Relaxed structures from a DFT study of the reaction Br* + H* → HBr(g) (recombinative desorption) at the two atoms of the upper terrace's last dimer (Ge-Br and Ge-H) on otherwise H-covered Si(001)-2×1 with rebonded SB steps

They can include metastable forms and reference structures, such as a clean host or a free molecule. Learned potentials proposed many of the starting structures, and made any amorphous part.

A slab (BrGe2H91Si202), relaxed in r2SCAN+rVV10 with the first 128 atoms held:
296
Lattice="15.3748 0 0 0 30.7495 0 0 0 25" pbc="T T F"
H 1.922 0.789 6
H 5.766 0.789 6
H 9.609 0.789 6
H 13.453 0.789 6
H 1.922 3.055 6
H 5.766 3.055 6
H 9.609 3.055 6
H 13.453 3.055 6
H 1.922 4.633 6
H 5.766 4.633 6
H 9.609 4.633 6
H 13.453 4.633 6
H 1.922 6.899 6
H 5.766 6.899 6
H 9.609 6.899 6
H 13.453 6.899 6
H 1.922 8.476 6
H 5.766 8.476 6
H 9.609 8.476 6
H 13.453 8.476 6
H 1.922 10.742 6
H 5.766 10.742 6
H 9.609 10.742 6
H 13.453 10.742 6
H 1.922 12.32 6
H 5.766 12.32 6
H 9.609 12.32 6
H 13.453 12.32 6
H 1.922 14.586 6
H 5.766 14.586 6
H 9.609 14.586 6
H 13.453 14.586 6
H 1.922 16.164 6
H 5.766 16.164 6
H 9.609 16.164 6
H 13.453 16.164 6
H 1.922 18.43 6
H 5.766 18.43 6
H 9.609 18.43 6
H 13.453 18.43 6
H 1.922 20.007 6
H 5.766 20.007 6
H 9.609 20.007 6
H 13.453 20.007 6
H 1.922 22.273 6
H 5.766 22.273 6
H 9.609 22.273 6
H 13.453 22.273 6
H 1.922 23.851 6
H 5.766 23.851 6
H 9.609 23.851 6
H 13.453 23.851 6
H 1.922 26.117 6
H 5.766 26.117 6
H 9.609 26.117 6
H 13.453 26.117 6
H 1.922 27.695 6
H 5.766 27.695 6
H 9.609 27.695 6
H 13.453 27.695 6
H 1.922 29.961 6
H 5.766 29.961 6
H 9.609 29.961 6
H 13.453 29.961 6
Si 1.922 1.922 6.968
Si 5.766 1.922 6.968
Si 9.609 1.922 6.968
Si 13.453 1.922 6.968
Si 1.922 5.766 6.968
Si 5.766 5.766 6.968
Si 9.609 5.766 6.968
Si 13.453 5.766 6.968
Si 1.922 9.609 6.968
Si 5.766 9.609 6.968
Si 9.609 9.609 6.968
Si 13.453 9.609 6.968
Si 1.922 13.453 6.968
Si 5.766 13.453 6.968
Si 9.609 13.453 6.968
Si 13.453 13.453 6.968
Si 1.922 17.297 6.968
Si 5.766 17.297 6.968
Si 9.609 17.297 6.968
Si 13.453 17.297 6.968
Si 1.922 21.14 6.968
Si 5.766 21.14 6.968
Si 9.609 21.14 6.968
Si 13.453 21.14 6.968
Si 1.922 24.984 6.968
Si 5.766 24.984 6.968
Si 9.609 24.984 6.968
Si 13.453 24.984 6.968
Si 1.922 28.828 6.968
Si 5.766 28.828 6.968
Si 9.609 28.828 6.968
Si 13.453 28.828 6.968
Si 0 1.922 8.327
Si 3.844 1.922 8.327
Si 7.687 1.922 8.327
Si 11.531 1.922 8.327
Si 0 5.766 8.327
Si 3.844 5.766 8.327
Si 7.687 5.766 8.327
Si 11.531 5.766 8.327
Si 0 9.609 8.327
Si 3.844 9.609 8.327
Si 7.687 9.609 8.327
Si 11.531 9.609 8.327
Si 0 13.453 8.327
Si 3.844 13.453 8.327
Si 7.687 13.453 8.327
Si 11.531 13.453 8.327
Si 0 17.297 8.327
Si 3.844 17.297 8.327
Si 7.687 17.297 8.327
Si 11.531 17.297 8.327
Si 0 21.14 8.327
Si 3.844 21.14 8.327
Si 7.687 21.14 8.327
Si 11.531 21.14 8.327
Si 0 24.984 8.327
Si 3.844 24.984 8.327
Si 7.687 24.984 8.327
Si 11.531 24.984 8.327
Si 0 28.828 8.327
Si 3.844 28.828 8.327
Si 7.687 28.828 8.327
Si 11.531 28.828 8.327
Si 0 3.844 9.63
Si 3.843 3.843 9.63
Si 7.688 3.843 9.63
Si 11.531 3.843 9.63
Si 3.86 11.525 9.614
Si 7.668 11.527 9.617
Si 11.548 11.527 9.617
Si 15.355 11.526 9.614
Si 3.863 26.911 9.615
Si 7.668 26.911 9.615
Si 11.551 26.911 9.615
Si 15.355 26.911 9.615
Si 3.869 15.38 9.67
Si 7.666 15.38 9.673
Si 11.554 15.38 9.672
Si 15.349 15.381 9.671
Si 3.874 19.22 9.708
Si 7.655 19.219 9.711
Si 11.565 19.219 9.71
Si 15.344 19.22 9.71
Si 3.868 23.057 9.669
Si 7.662 23.057 9.668
Si 11.557 23.057 9.668
Si 15.35 23.057 9.669
Si -0.001 7.717 9.793
Si 3.844 7.716 9.792
Si 7.685 7.716 9.793
Si 11.535 7.716 9.792
Si 3.846 30.719 9.794
Si 7.685 30.719 9.794
Si 11.533 30.719 9.794
Si 15.373 30.719 9.794
Si 1.922 3.843 10.944
Si 5.765 3.842 10.944
Si 9.609 3.842 10.944
Si 13.453 3.842 10.944
Si 1.921 11.496 10.869
Si 9.607 11.497 10.876
Si 1.922 26.94 10.869
Si 9.609 26.942 10.868
Si 5.762 11.574 10.954
Si 13.454 11.575 10.955
Si 1.922 15.381 10.955
Si 9.61 15.378 10.965
Si 1.922 19.219 11.007
Si 9.611 19.221 11.007
Si 1.922 23.056 10.953
Si 9.609 23.059 10.951
Si 5.765 26.858 10.957
Si 13.453 26.858 10.957
Si 5.768 15.428 11.076
Si 13.451 15.429 11.077
Si 5.765 23.012 11.073
Si 13.454 23.011 11.072
Si 1.922 7.756 11.233
Si 5.762 7.771 11.24
Si 9.611 7.751 11.229
Si 13.455 7.773 11.242
Si 5.762 19.226 11.169
Si 13.456 19.224 11.171
Si 1.922 30.679 11.234
Si 5.765 30.66 11.244
Si 9.609 30.68 11.233
Si 13.453 30.659 11.244
Si 1.922 13.392 12.162
Si 9.612 13.391 12.181
Si 1.922 25.044 12.161
Si 9.609 25.046 12.16
Si 5.754 13.464 12.335
Si 13.458 13.465 12.335
Si 1.923 17.269 12.306
Si 9.616 17.272 12.312
Si 1.922 21.169 12.304
Si 9.61 21.173 12.304
Si 5.766 24.969 12.338
Si 13.453 24.969 12.338
Si 1.922 2.009 12.428
Si 5.766 2.003 12.426
Si 9.609 2.009 12.429
Si 13.453 2.003 12.426
Si 1.922 5.677 12.428
Si 5.765 5.681 12.426
Si 9.61 5.675 12.428
Si 13.453 5.682 12.426
Si 1.922 9.847 12.524
Si 9.613 9.835 12.52
Si 5.752 17.282 12.549
Si 1.922 28.588 12.525
Si 9.609 28.591 12.523
Si 5.757 9.867 12.551
Si 13.458 9.871 12.554
Si 13.46 17.28 12.554
Si 5.765 21.169 12.557
Si 13.454 21.168 12.556
Si 5.765 28.559 12.558
Si 13.454 28.559 12.558
Si -0.001 2.637 13.641
Si 3.845 2.637 13.642
Si 7.686 2.638 13.641
Si 11.533 2.637 13.641
Si -0.001 5.048 13.642
Si 3.845 5.048 13.642
Si 7.686 5.049 13.641
Si 11.533 5.048 13.641
Si 0.064 13.131 13.568
Si 3.777 13.13 13.573
Si 7.73 13.078 13.553
Si 11.484 13.104 13.569
Si 0.063 25.304 13.567
Si 3.781 25.304 13.567
Si 7.75 25.31 13.566
Si 11.469 25.309 13.566
Si 0.024 10.632 13.735
Si 3.819 10.631 13.736
Si 7.706 10.596 13.728
Si 11.514 10.612 13.735
Si 0.024 27.803 13.736
Si 3.82 27.803 13.736
Si 7.711 27.806 13.735
Si 11.507 27.806 13.735
Si 0.118 17.182 13.806
Si 3.726 17.181 13.81
Si 7.788 17.241 13.788
Si 11.429 17.217 13.809
Si 0.117 21.258 13.805
Si 3.728 21.257 13.805
Si 7.803 21.273 13.803
Si 11.416 21.271 13.803
Si 0.713 15.067 14.901
Si 3.135 15.066 14.908
Ge 8.368 15.072 14.89
Si 0.712 23.371 14.901
Si 3.132 23.371 14.901
Si 8.399 23.382 14.901
Si 10.819 23.381 14.901
H -0.001 2.111 15.039
H 3.844 2.111 15.039
H 7.686 2.111 15.039
H 11.532 2.111 15.039
H -0.001 5.575 15.039
H 3.845 5.575 15.039
H 7.687 5.576 15.038
H 11.532 5.575 15.038
Ge 10.885 15.069 14.951
Si 0.715 19.221 14.982
Si 3.13 19.22 14.984
Si 8.402 19.248 14.991
Si 10.818 19.244 14.989
H 0.039 10.139 15.144
H 3.805 10.136 15.144
H 7.719 10.115 15.141
H 11.498 10.118 15.143
H 0.039 28.295 15.146
H 3.804 28.295 15.145
H 7.727 28.297 15.144
H 11.491 28.297 15.144
H 0.224 15.067 16.312
H 3.617 15.066 16.32
H 0.226 23.371 16.314
H 3.617 23.371 16.314
H 7.912 23.378 16.313
H 11.307 23.377 16.313
H 11.337 15.068 16.42
H 0.22 19.22 16.391
H 3.624 19.221 16.393
H 7.899 19.234 16.396
H 11.315 19.242 16.397
Br 7.534 15.118 17.089

A slab (Ge2H90Si202), relaxed in r2SCAN+rVV10 with the first 128 atoms held:
294
Lattice="15.3748 0 0 0 30.7495 0 0 0 25" pbc="T T F"
H 1.922 0.789 6
H 5.766 0.789 6
H 9.609 0.789 6
H 13.453 0.789 6
H 1.922 3.055 6
H 5.766 3.055 6
H 9.609 3.055 6
H 13.453 3.055 6
H 1.922 4.633 6
H 5.766 4.633 6
H 9.609 4.633 6
H 13.453 4.633 6
H 1.922 6.899 6
H 5.766 6.899 6
H 9.609 6.899 6
H 13.453 6.899 6
H 1.922 8.476 6
H 5.766 8.476 6
H 9.609 8.476 6
H 13.453 8.476 6
H 1.922 10.742 6
H 5.766 10.742 6
H 9.609 10.742 6
H 13.453 10.742 6
H 1.922 12.32 6
H 5.766 12.32 6
H 9.609 12.32 6
H 13.453 12.32 6
H 1.922 14.586 6
H 5.766 14.586 6
H 9.609 14.586 6
H 13.453 14.586 6
H 1.922 16.164 6
H 5.766 16.164 6
H 9.609 16.164 6
H 13.453 16.164 6
H 1.922 18.43 6
H 5.766 18.43 6
H 9.609 18.43 6
H 13.453 18.43 6
H 1.922 20.007 6
H 5.766 20.007 6
H 9.609 20.007 6
H 13.453 20.007 6
H 1.922 22.273 6
H 5.766 22.273 6
H 9.609 22.273 6
H 13.453 22.273 6
H 1.922 23.851 6
H 5.766 23.851 6
H 9.609 23.851 6
H 13.453 23.851 6
H 1.922 26.117 6
H 5.766 26.117 6
H 9.609 26.117 6
H 13.453 26.117 6
H 1.922 27.695 6
H 5.766 27.695 6
H 9.609 27.695 6
H 13.453 27.695 6
H 1.922 29.961 6
H 5.766 29.961 6
H 9.609 29.961 6
H 13.453 29.961 6
Si 1.922 1.922 6.968
Si 5.766 1.922 6.968
Si 9.609 1.922 6.968
Si 13.453 1.922 6.968
Si 1.922 5.766 6.968
Si 5.766 5.766 6.968
Si 9.609 5.766 6.968
Si 13.453 5.766 6.968
Si 1.922 9.609 6.968
Si 5.766 9.609 6.968
Si 9.609 9.609 6.968
Si 13.453 9.609 6.968
Si 1.922 13.453 6.968
Si 5.766 13.453 6.968
Si 9.609 13.453 6.968
Si 13.453 13.453 6.968
Si 1.922 17.297 6.968
Si 5.766 17.297 6.968
Si 9.609 17.297 6.968
Si 13.453 17.297 6.968
Si 1.922 21.14 6.968
Si 5.766 21.14 6.968
Si 9.609 21.14 6.968
Si 13.453 21.14 6.968
Si 1.922 24.984 6.968
Si 5.766 24.984 6.968
Si 9.609 24.984 6.968
Si 13.453 24.984 6.968
Si 1.922 28.828 6.968
Si 5.766 28.828 6.968
Si 9.609 28.828 6.968
Si 13.453 28.828 6.968
Si 0 1.922 8.327
Si 3.844 1.922 8.327
Si 7.687 1.922 8.327
Si 11.531 1.922 8.327
Si 0 5.766 8.327
Si 3.844 5.766 8.327
Si 7.687 5.766 8.327
Si 11.531 5.766 8.327
Si 0 9.609 8.327
Si 3.844 9.609 8.327
Si 7.687 9.609 8.327
Si 11.531 9.609 8.327
Si 0 13.453 8.327
Si 3.844 13.453 8.327
Si 7.687 13.453 8.327
Si 11.531 13.453 8.327
Si 0 17.297 8.327
Si 3.844 17.297 8.327
Si 7.687 17.297 8.327
Si 11.531 17.297 8.327
Si 0 21.14 8.327
Si 3.844 21.14 8.327
Si 7.687 21.14 8.327
Si 11.531 21.14 8.327
Si 0 24.984 8.327
Si 3.844 24.984 8.327
Si 7.687 24.984 8.327
Si 11.531 24.984 8.327
Si 0 28.828 8.327
Si 3.844 28.828 8.327
Si 7.687 28.828 8.327
Si 11.531 28.828 8.327
Si 0 3.843 9.63
Si 3.844 3.843 9.63
Si 7.688 3.844 9.63
Si 11.532 3.843 9.629
Si 3.853 11.525 9.613
Si 7.657 11.525 9.613
Si 11.537 11.531 9.623
Si 15.347 11.526 9.615
Si 3.864 26.911 9.615
Si 7.668 26.911 9.615
Si 11.552 26.911 9.615
Si 15.356 26.911 9.615
Si 3.872 15.379 9.672
Si 7.673 15.377 9.678
Si 11.559 15.38 9.673
Si 15.348 15.38 9.671
Si 3.873 19.22 9.708
Si 7.655 19.22 9.709
Si 11.566 19.22 9.709
Si 15.341 19.219 9.71
Si 3.869 23.057 9.669
Si 7.663 23.057 9.668
Si 11.558 23.057 9.668
Si 15.351 23.057 9.668
Si -0.001 7.716 9.792
Si 3.842 7.715 9.79
Si 7.687 7.717 9.792
Si 11.539 7.715 9.79
Si 3.846 30.719 9.794
Si 7.686 30.719 9.794
Si 11.534 30.719 9.794
Si 15.373 30.719 9.794
Si 1.922 3.843 10.944
Si 5.766 3.841 10.943
Si 9.61 3.843 10.943
Si 13.454 3.842 10.944
Si 1.913 11.495 10.868
Si 9.585 11.505 10.878
Si 1.922 26.94 10.869
Si 9.61 26.943 10.868
Si 5.755 11.571 10.952
Si 13.446 11.578 10.96
Si 1.923 15.38 10.953
Si 9.62 15.382 10.973
Si 1.921 19.219 11.005
Si 9.611 19.227 11.003
Si 1.923 23.057 10.953
Si 9.611 23.062 10.95
Si 5.766 26.858 10.957
Si 13.454 26.859 10.957
Si 5.773 15.425 11.077
Si 13.454 15.428 11.082
Si 5.766 23.011 11.073
Si 13.455 23.012 11.071
Si 1.921 7.755 11.232
Si 5.762 7.766 11.234
Si 9.617 7.751 11.224
Si 13.457 7.775 11.243
Si 5.763 19.226 11.167
Si 13.454 19.219 11.175
Si 1.922 30.679 11.234
Si 5.766 30.659 11.244
Si 9.61 30.681 11.233
Si 13.454 30.659 11.244
Si 1.915 13.391 12.16
Si 9.634 13.399 12.21
Si 1.923 25.044 12.161
Si 9.611 25.048 12.16
Si 5.747 13.46 12.337
Si 13.443 13.465 12.344
Si 1.92 17.269 12.303
Si 9.638 17.282 12.313
Si 1.923 21.168 12.303
Si 9.614 21.176 12.301
Si 5.767 24.969 12.338
Si 13.454 24.969 12.337
Si 1.922 2.009 12.428
Si 5.766 2.002 12.427
Si 9.61 2.01 12.428
Si 13.454 2.003 12.426
Si 1.922 5.676 12.428
Si 5.765 5.68 12.425
Si 9.612 5.676 12.427
Si 13.454 5.683 12.425
Si 1.919 9.845 12.522
Si 9.635 9.835 12.512
Si 5.753 9.859 12.543
Si 5.753 17.281 12.546
Si 1.922 28.588 12.525
Si 9.611 28.592 12.524
Si 13.456 9.872 12.556
Si 13.445 17.278 12.563
Si 5.767 21.168 12.557
Si 13.455 21.169 12.553
Si 5.766 28.559 12.558
Si 13.454 28.559 12.558
Si -0.001 2.637 13.641
Si 3.845 2.637 13.641
Si 7.687 2.639 13.641
Si 11.534 2.638 13.642
Si -0.001 5.048 13.641
Si 3.845 5.048 13.641
Si 11.534 5.049 13.641
Si 7.687 5.05 13.639
Si 7.708 13.027 13.565
Si 0.057 13.132 13.565
Si 3.769 13.125 13.57
Si 11.49 13.134 13.624
Si 0.063 25.304 13.567
Si 3.782 25.304 13.567
Si 7.752 25.311 13.566
Si 11.471 25.309 13.566
Si 0.024 10.632 13.734
Si 3.818 10.626 13.734
Si 7.717 10.55 13.712
Si 11.524 10.636 13.741
Si 0.024 27.803 13.736
Si 3.821 27.803 13.736
Si 7.712 27.807 13.734
Si 11.508 27.806 13.735
Si 0.113 17.182 13.801
Si 3.724 17.182 13.805
Si 11.425 17.159 13.836
Si 7.79 17.257 13.785
Si 0.116 21.257 13.803
Si 3.729 21.257 13.803
Si 7.809 21.277 13.8
Si 11.42 21.266 13.801
Ge 8.674 15.049 14.565
Si 0.707 15.067 14.898
Si 3.129 15.066 14.899
Si 0.712 23.37 14.9
Si 3.133 23.371 14.9
Si 8.404 23.384 14.9
Si 10.824 23.378 14.899
H 0 2.111 15.039
H 3.845 2.111 15.039
H 7.688 2.115 15.039
H 11.532 2.112 15.039
H 0 5.575 15.039
H 3.846 5.575 15.038
H 7.687 5.578 15.036
H 11.532 5.576 15.038
Si 0.713 19.219 14.979
Si 3.127 19.221 14.981
Si 10.843 19.226 14.976
Si 8.429 19.258 14.984
H 0.041 10.139 15.143
H 3.806 10.131 15.142
H 7.725 10.092 15.132
H 11.492 10.103 15.135
H 0.04 28.295 15.145
H 3.805 28.295 15.145
H 7.728 28.299 15.144
H 11.493 28.298 15.144
Ge 11.04 15.055 15.255
H 0.228 15.068 16.312
H 3.616 15.065 16.311
H 0.229 23.37 16.313
H 3.617 23.37 16.313
H 7.917 23.378 16.312
H 11.309 23.378 16.312
H 0.22 19.22 16.39
H 3.623 19.219 16.39
H 7.915 19.235 16.386
H 11.318 19.248 16.393

A slab (Ge2H90Si202), relaxed in r2SCAN+rVV10 with the first 128 atoms held:
294
Lattice="15.3748 0 0 0 30.7495 0 0 0 25" pbc="T T F"
H 1.922 0.789 6
H 5.766 0.789 6
H 9.609 0.789 6
H 13.453 0.789 6
H 1.922 3.055 6
H 5.766 3.055 6
H 9.609 3.055 6
H 13.453 3.055 6
H 1.922 4.633 6
H 5.766 4.633 6
H 9.609 4.633 6
H 13.453 4.633 6
H 1.922 6.899 6
H 5.766 6.899 6
H 9.609 6.899 6
H 13.453 6.899 6
H 1.922 8.476 6
H 5.766 8.476 6
H 9.609 8.476 6
H 13.453 8.476 6
H 1.922 10.742 6
H 5.766 10.742 6
H 9.609 10.742 6
H 13.453 10.742 6
H 1.922 12.32 6
H 5.766 12.32 6
H 9.609 12.32 6
H 13.453 12.32 6
H 1.922 14.586 6
H 5.766 14.586 6
H 9.609 14.586 6
H 13.453 14.586 6
H 1.922 16.164 6
H 5.766 16.164 6
H 9.609 16.164 6
H 13.453 16.164 6
H 1.922 18.43 6
H 5.766 18.43 6
H 9.609 18.43 6
H 13.453 18.43 6
H 1.922 20.007 6
H 5.766 20.007 6
H 9.609 20.007 6
H 13.453 20.007 6
H 1.922 22.273 6
H 5.766 22.273 6
H 9.609 22.273 6
H 13.453 22.273 6
H 1.922 23.851 6
H 5.766 23.851 6
H 9.609 23.851 6
H 13.453 23.851 6
H 1.922 26.117 6
H 5.766 26.117 6
H 9.609 26.117 6
H 13.453 26.117 6
H 1.922 27.695 6
H 5.766 27.695 6
H 9.609 27.695 6
H 13.453 27.695 6
H 1.922 29.961 6
H 5.766 29.961 6
H 9.609 29.961 6
H 13.453 29.961 6
Si 1.922 1.922 6.968
Si 5.766 1.922 6.968
Si 9.609 1.922 6.968
Si 13.453 1.922 6.968
Si 1.922 5.766 6.968
Si 5.766 5.766 6.968
Si 9.609 5.766 6.968
Si 13.453 5.766 6.968
Si 1.922 9.609 6.968
Si 5.766 9.609 6.968
Si 9.609 9.609 6.968
Si 13.453 9.609 6.968
Si 1.922 13.453 6.968
Si 5.766 13.453 6.968
Si 9.609 13.453 6.968
Si 13.453 13.453 6.968
Si 1.922 17.297 6.968
Si 5.766 17.297 6.968
Si 9.609 17.297 6.968
Si 13.453 17.297 6.968
Si 1.922 21.14 6.968
Si 5.766 21.14 6.968
Si 9.609 21.14 6.968
Si 13.453 21.14 6.968
Si 1.922 24.984 6.968
Si 5.766 24.984 6.968
Si 9.609 24.984 6.968
Si 13.453 24.984 6.968
Si 1.922 28.828 6.968
Si 5.766 28.828 6.968
Si 9.609 28.828 6.968
Si 13.453 28.828 6.968
Si 0 1.922 8.327
Si 3.844 1.922 8.327
Si 7.687 1.922 8.327
Si 11.531 1.922 8.327
Si 0 5.766 8.327
Si 3.844 5.766 8.327
Si 7.687 5.766 8.327
Si 11.531 5.766 8.327
Si 0 9.609 8.327
Si 3.844 9.609 8.327
Si 7.687 9.609 8.327
Si 11.531 9.609 8.327
Si 0 13.453 8.327
Si 3.844 13.453 8.327
Si 7.687 13.453 8.327
Si 11.531 13.453 8.327
Si 0 17.297 8.327
Si 3.844 17.297 8.327
Si 7.687 17.297 8.327
Si 11.531 17.297 8.327
Si 0 21.14 8.327
Si 3.844 21.14 8.327
Si 7.687 21.14 8.327
Si 11.531 21.14 8.327
Si 0 24.984 8.327
Si 3.844 24.984 8.327
Si 7.687 24.984 8.327
Si 11.531 24.984 8.327
Si 0 28.828 8.327
Si 3.844 28.828 8.327
Si 7.687 28.828 8.327
Si 11.531 28.828 8.327
Si 0 3.843 9.63
Si 3.843 3.843 9.63
Si 7.687 3.843 9.63
Si 11.53 3.844 9.63
Si 3.872 11.526 9.615
Si 7.682 11.531 9.623
Si 11.562 11.526 9.613
Si 15.366 11.525 9.613
Si 3.862 26.911 9.615
Si 7.667 26.911 9.615
Si 11.55 26.911 9.615
Si 15.355 26.911 9.615
Si 3.87 15.38 9.671
Si 7.659 15.38 9.673
Si 11.545 15.377 9.678
Si 15.347 15.379 9.672
Si 3.877 19.219 9.71
Si 7.652 19.22 9.709
Si 11.563 19.22 9.709
Si 15.345 19.22 9.708
Si 3.867 23.057 9.668
Si 7.661 23.057 9.668
Si 11.555 23.057 9.668
Si 15.349 23.057 9.669
Si 0.002 7.715 9.79
Si 3.845 7.716 9.792
Si 7.68 7.715 9.79
Si 11.531 7.717 9.792
Si 3.845 30.719 9.794
Si 7.685 30.719 9.794
Si 11.533 30.719 9.794
Si 15.373 30.719 9.794
Si 1.922 3.843 10.944
Si 5.765 3.842 10.944
Si 9.608 3.843 10.943
Si 13.453 3.841 10.943
Si 1.93 11.495 10.868
Si 9.633 11.506 10.878
Si 1.921 26.94 10.869
Si 9.608 26.943 10.868
Si 5.772 11.578 10.96
Si 13.464 11.571 10.952
Si 1.921 15.38 10.953
Si 9.598 15.382 10.974
Si 1.923 19.219 11.005
Si 9.607 19.227 11.003
Si 1.921 23.056 10.953
Si 9.608 23.062 10.95
Si 5.764 26.859 10.957
Si 13.453 26.858 10.957
Si 5.765 15.428 11.082
Si 13.445 15.425 11.077
Si 5.763 23.012 11.071
Si 13.452 23.011 11.073
Si 1.922 7.755 11.233
Si 5.762 7.775 11.243
Si 9.601 7.751 11.224
Si 13.457 7.766 11.234
Si 5.764 19.219 11.175
Si 13.456 19.226 11.167
Si 1.922 30.679 11.234
Si 5.765 30.659 11.244
Si 9.609 30.681 11.233
Si 13.453 30.659 11.245
Si 1.928 13.391 12.16
Si 9.584 13.4 12.211
Si 1.921 25.044 12.161
Si 9.607 25.048 12.16
Si 5.775 13.465 12.343
Si 13.472 13.46 12.336
Si 1.924 17.269 12.303
Si 9.58 17.282 12.312
Si 1.921 21.168 12.304
Si 9.604 21.176 12.301
Si 5.764 24.969 12.337
Si 13.451 24.969 12.338
Si 1.922 2.009 12.428
Si 5.765 2.003 12.426
Si 9.608 2.01 12.428
Si 13.452 2.002 12.427
Si 1.922 5.676 12.428
Si 5.764 5.683 12.425
Si 9.606 5.677 12.427
Si 13.453 5.68 12.425
Si 1.924 9.846 12.522
Si 9.583 9.836 12.512
Si 13.466 9.859 12.543
Si 13.465 17.281 12.546
Si 1.921 28.588 12.525
Si 9.608 28.592 12.524
Si 5.762 9.872 12.556
Si 5.773 17.278 12.563
Si 5.763 21.168 12.553
Si 13.451 21.168 12.557
Si 5.764 28.559 12.558
Si 13.453 28.559 12.558
Si 3.845 2.637 13.642
Si 7.685 2.638 13.642
Si 11.532 2.639 13.641
Si 15.373 2.637 13.642
Si -0.001 5.048 13.641
Si 3.845 5.048 13.641
Si 7.684 5.049 13.641
Si 11.531 5.051 13.639
Si 11.511 13.026 13.565
Si 0.075 13.125 13.57
Si 3.786 13.132 13.565
Si 7.728 13.134 13.624
Si 0.061 25.304 13.567
Si 3.78 25.304 13.567
Si 7.748 25.309 13.566
Si 11.467 25.311 13.566
Si 0.026 10.626 13.734
Si 3.82 10.632 13.735
Si 7.695 10.636 13.741
Si 11.501 10.551 13.712
Si 0.023 27.803 13.736
Si 3.819 27.803 13.736
Si 7.71 27.806 13.735
Si 11.506 27.807 13.735
Si 0.119 17.182 13.805
Si 3.731 17.182 13.801
Si 7.793 17.159 13.836
Si 11.428 17.256 13.784
Si 0.115 21.257 13.803
Si 3.727 21.257 13.803
Si 7.798 21.266 13.801
Si 11.41 21.276 13.8
Ge 10.545 15.048 14.565
Si 0.715 15.066 14.899
Si 3.136 15.067 14.898
Si 0.711 23.371 14.9
Si 3.131 23.37 14.9
Si 8.394 23.378 14.899
Si 10.815 23.384 14.9
H -0.001 2.111 15.039
H 3.844 2.111 15.039
H 7.686 2.112 15.039
H 11.531 2.115 15.039
H 3.844 5.575 15.039
H 7.686 5.576 15.038
H 11.531 5.578 15.037
H 15.373 5.575 15.039
Si 0.716 19.221 14.981
Si 3.131 19.219 14.979
Si 8.375 19.225 14.976
Si 10.789 19.257 14.984
H 0.038 10.131 15.142
H 3.803 10.139 15.144
H 7.726 10.103 15.135
H 11.494 10.092 15.132
H 0.039 28.294 15.146
H 3.804 28.294 15.146
H 7.726 28.298 15.144
H 11.491 28.299 15.144
Ge 8.178 15.055 15.256
H 0.228 15.065 16.311
H 3.616 15.068 16.312
H 0.226 23.37 16.314
H 3.615 23.37 16.313
H 7.91 23.377 16.312
H 11.302 23.378 16.312
H 0.221 19.219 16.39
H 3.623 19.219 16.389
H 7.9 19.247 16.393
H 11.303 19.234 16.386
